Relaxed structures: Pm-3m CsHgF3(100) on Fm-3m Mg2Sn(110)

3 cells of CsHgF3(100) on 2 of Mg2Sn(110), with [010] along [1-10]; the film is strained by +4.2% and −1.8% in the plane and −0.7% along its normal. The learned potential PET-MAD placed the film on the substrate, for up to three pairs of terminations. DFT then relaxed up to 6 Å on each side of the interface, with the rest of the substrate held and the rest of the film rigid, and the same atoms of each slab alone.

The interface (15 Cs, 45 F, 15 Hg, 40 Mg and 20 Sn atoms), relaxed in r2SCAN+rVV10:
135
Lattice="4.7641 0 0 0 13.4749 0 0 0 57.6" pbc="T T F"
Sn 2.385 3.37 6.619
Sn 2.385 10.107 6.619
Mg 0.003 1.825 6.904
Mg 0.003 4.908 6.905
Mg 0.003 8.563 6.904
Mg 0.003 11.646 6.905
Sn 4.763 0 9.114
Mg 2.383 1.732 9.087
Mg 2.385 5.004 9.084
Sn 4.763 6.738 9.114
Mg 2.383 8.47 9.087
Mg 2.385 11.741 9.084
Mg 0 1.684 11.51
Sn 2.382 3.369 11.51
Mg 0 5.053 11.51
Mg 0 8.422 11.51
Sn 2.382 10.106 11.51
Mg 0 11.79 11.51
Sn 0 0 13.892
Mg 2.382 1.684 13.892
Mg 2.382 5.053 13.892
Sn 0 6.737 13.892
Mg 2.382 8.422 13.892
Mg 2.382 11.79 13.892
Mg 0 1.684 16.274
Sn 2.382 3.369 16.274
Mg 0 5.053 16.274
Mg 0 8.422 16.274
Sn 2.382 10.106 16.274
Mg 0 11.79 16.274
Sn 0 0 18.656
Mg 2.382 1.684 18.656
Mg 2.382 5.053 18.656
Sn 0 6.737 18.656
Mg 2.382 8.422 18.656
Mg 2.382 11.79 18.656
Mg 0 1.684 21.038
Sn 2.382 3.369 21.038
Mg 0 5.053 21.038
Mg 0 8.422 21.038
Sn 2.382 10.106 21.038
Mg 0 11.79 21.038
Sn 0 0 23.42
Mg 2.382 1.684 23.42
Mg 2.382 5.053 23.42
Sn 0 6.737 23.42
Mg 2.382 8.422 23.42
Mg 2.382 11.79 23.42
Mg 0.039 1.731 25.694
Sn 2.324 10.16 25.745
Mg 4.745 11.739 25.692
Sn 2.394 3.305 25.841
Mg 4.662 8.484 25.885
Mg 4.698 5.016 25.98
Sn 0.677 6.833 27.988
Mg 2.559 1.62 28.184
Mg 2.606 11.586 28.209
Sn 0.249 13.331 28.463
F 3.557 10.109 28.872
Mg 2.788 8.38 29.102
F 2.519 2.971 29.478
Mg 1.729 4.687 29.627
Hg 0.098 1.647 30.549
F 0.179 4.084 30.488
F 1.738 9.134 30.459
Hg 0.574 11.343 30.456
Hg 4.681 6.922 30.608
F 2.352 5.892 30.904
F 0.295 13.183 31.882
F 0.126 10.492 32.474
F 0.131 2.276 32.726
F 0.042 6.614 32.793
Cs 2.604 4.152 33.127
Cs 2.526 8.645 33.153
Cs 2.664 13.13 33.246
Hg 0.204 1.91 35.133
F 2.586 1.91 35.133
F 0.204 4.156 35.133
Hg 0.204 6.402 35.133
F 2.586 6.402 35.133
F 0.204 8.648 35.133
Hg 0.204 10.893 35.133
F 2.586 10.893 35.133
F 0.204 13.139 35.133
F 0.204 1.91 37.404
Cs 2.586 4.156 37.404
F 0.204 6.402 37.404
Cs 2.586 8.648 37.404
F 0.204 10.893 37.404
Cs 2.586 13.139 37.404
Hg 0.204 1.91 39.675
F 2.586 1.91 39.675
F 0.204 4.156 39.675
Hg 0.204 6.402 39.675
F 2.586 6.402 39.675
F 0.204 8.648 39.675
Hg 0.204 10.893 39.675
F 2.586 10.893 39.675
F 0.204 13.139 39.675
F 0.204 1.91 41.945
Cs 2.586 4.156 41.945
F 0.204 6.402 41.945
Cs 2.586 8.648 41.945
F 0.204 10.893 41.945
Cs 2.586 13.139 41.945
Hg 0.204 1.91 44.216
F 2.586 1.91 44.216
F 0.204 4.156 44.216
Hg 0.204 6.402 44.216
F 2.586 6.402 44.216
F 0.204 8.648 44.216
Hg 0.204 10.893 44.216
F 2.586 10.893 44.216
F 0.204 13.139 44.216
Cs 2.583 4.153 46.422
Cs 2.583 8.644 46.422
Cs 2.583 13.136 46.422
F 0.202 1.904 46.487
F 0.202 6.396 46.487
F 0.202 10.888 46.487
F 2.583 1.905 48.712
F 0.192 4.156 48.679
F 2.583 6.396 48.712
F 0.192 8.648 48.679
F 2.583 10.888 48.712
F 0.192 13.139 48.679
Hg 0.201 1.912 48.758
Hg 0.201 6.403 48.758
Hg 0.201 10.895 48.758
Cs 2.581 4.153 50.741
Cs 2.581 8.645 50.741
Cs 2.581 13.136 50.741
F 0.199 1.91 50.976
F 0.199 6.401 50.976
F 0.199 10.893 50.976

The strained slab of Pm-3m CsHgF3(100) alone (15 Cs, 45 F and 15 Hg atoms), relaxed in r2SCAN+rVV10:
75
Lattice="4.7641 0 0 0 13.4749 0 0 0 34.56" pbc="T T F"
F 3.971 0.004 7.007
F 1.217 8.3 7.024
F 3.486 9.581 7.007
F 1.7 12.196 7.034
Hg 0.719 1.266 7.097
F 2.231 2.52 7.114
F 2.961 5.777 7.093
Hg 4.469 7.037 7.094
Hg 0.21 10.889 7.063
F 0.272 1.826 9.499
F 0.146 6.489 9.499
F 0.203 10.893 9.516
Cs 2.591 4.163 9.577
Cs 2.517 8.677 9.716
Cs 2.677 13.129 9.717
Hg 0.212 1.919 11.764
F 2.594 1.919 11.764
F 0.212 4.165 11.764
Hg 0.212 6.41 11.764
F 2.594 6.41 11.764
F 0.212 8.656 11.764
Hg 0.212 10.902 11.764
F 2.594 10.902 11.764
F 0.212 13.148 11.764
F 0.212 1.919 14.034
Cs 2.594 4.165 14.034
F 0.212 6.41 14.034
Cs 2.594 8.656 14.034
F 0.212 10.902 14.034
Cs 2.594 13.148 14.034
Hg 0.212 1.919 16.305
F 2.594 1.919 16.305
F 0.212 4.165 16.305
Hg 0.212 6.41 16.305
F 2.594 6.41 16.305
F 0.212 8.656 16.305
Hg 0.212 10.902 16.305
F 2.594 10.902 16.305
F 0.212 13.148 16.305
F 0.212 1.919 18.576
Cs 2.594 4.165 18.576
F 0.212 6.41 18.576
Cs 2.594 8.656 18.576
F 0.212 10.902 18.576
Cs 2.594 13.148 18.576
Hg 0.212 1.919 20.847
F 2.594 1.919 20.847
F 0.212 4.165 20.847
Hg 0.212 6.41 20.847
F 2.594 6.41 20.847
F 0.212 8.656 20.847
Hg 0.212 10.902 20.847
F 2.594 10.902 20.847
F 0.212 13.148 20.847
F 0.21 1.913 23.118
Cs 2.59 4.161 23.053
F 0.21 6.405 23.118
Cs 2.59 8.653 23.053
F 0.21 10.896 23.118
Cs 2.59 13.145 23.053
F 2.591 1.913 25.343
F 0.2 4.165 25.31
F 2.591 6.405 25.343
F 0.2 8.656 25.31
F 2.591 10.897 25.343
F 0.2 13.148 25.31
Hg 0.209 1.92 25.389
Hg 0.209 6.412 25.389
Hg 0.209 10.903 25.389
Cs 2.589 4.162 27.371
Cs 2.589 8.653 27.371
Cs 2.589 13.145 27.371
F 0.207 1.918 27.607
F 0.207 6.41 27.607
F 0.207 10.902 27.607
